Relaxed crystal structures

PbTiO4 (I41md), relaxed in r2SCAN:
{"group": "I4_1md", "cell": {"a": 6.745, "c": 6.41}, "sites": [["Pb", "4a", 0, 0, 0], ["Ti", "4a", 0, 0, 0.4947], ["O", "8b", 0, 0.3021, 0.5214], ["O", "8b", 0, 0.3105, 0.9758]]}

PbTi2O6 (C2/m), relaxed in HSEsol:
{"group": "C2/m", "cell": {"a": 9.721, "b": 3.619, "c": 6.626, "beta": 115.97}, "sites": [["Pb", "2a", 0, 0, 0], ["Ti", "4i", 0.177, 0, 0.6152], ["O", "4i", 0.0156, 0, 0.6943], ["O", "4i", 0.2897, 0, 0.4151], ["O", "4i", 0.3497, 0, 0.8945]]}

PbTi2O6 (Pbcn), relaxed in HSEsol:
{"group": "Pbcn", "cell": {"a": 13.949, "b": 5.601, "c": 5.008}, "sites": [["Pb", "4c", 0, 0.3038, 0.25], ["Ti", "8d", 0.3281, 0.332, 0.2274], ["O", "8d", 0.0967, 0.0916, 0.0378], ["O", "8d", 0.417, 0.116, 0.0924], ["O", "8d", 0.7577, 0.1249, 0.1056]]}
